Relaxed crystal structures

Mg3SnP2Te2 (P-4m2), relaxed in r2SCAN:
{"group": "P-4m2", "cell": {"a": 4.284, "c": 12.619}, "sites": [["Sn", "1a", 0, 0, 0], ["Mg", "1d", 0, 0, 0.5], ["Mg", "2f", 0.5, 0.5, 0.2245], ["P", "2g", 0, 0.5, 0.115], ["Te", "2g", 0, 0.5, 0.6376]]}

LaMgPTe (P63mc), relaxed in r2SCAN:
{"group": "P6_3mc", "cell": {"a": 4.327, "c": 14.905}, "sites": [["La", "2b", "1/3", "2/3", 0.387], ["Mg", "2a", 0, 0, 0.0703], ["P", "2b", "1/3", "2/3", 0.0004], ["Te", "2a", 0, 0, 0.2546]]}

AcMgPTe (P21/c), relaxed in r2SCAN:
{"group": "P2_1/c", "cell": {"a": 7.892, "b": 8.167, "c": 7.488, "beta": 102.98}, "sites": [["Ac", "4e", 0.2709, 0.0762, 0.1661], ["Mg", "4e", 0.1084, 0.6482, 0.1094], ["P", "4e", 0.0559, 0.3759, 0.2571], ["Te", "4e", 0.5849, 0.2733, 0.0067]]}

Mg4P2Po (Fd-3m), relaxed in r2SCANh:
{"group": "Fd-3m", "origin": 2, "cell": {"a": 11.226}, "sites": [["Po", "8a", 0.125, 0.125, 0.125], ["P", "16d", 0.5, 0.5, 0.5], ["Mg", "32e", 0.2731, 0.2731, 0.2731]]}

Mg4P2Te (Fd-3m), relaxed in r2SCAN:
{"group": "Fd-3m", "origin": 2, "cell": {"a": 11.148}, "sites": [["Te", "8a", 0.125, 0.125, 0.125], ["P", "16d", 0.5, 0.5, 0.5], ["Mg", "32e", 0.2716, 0.2716, 0.2716]]}
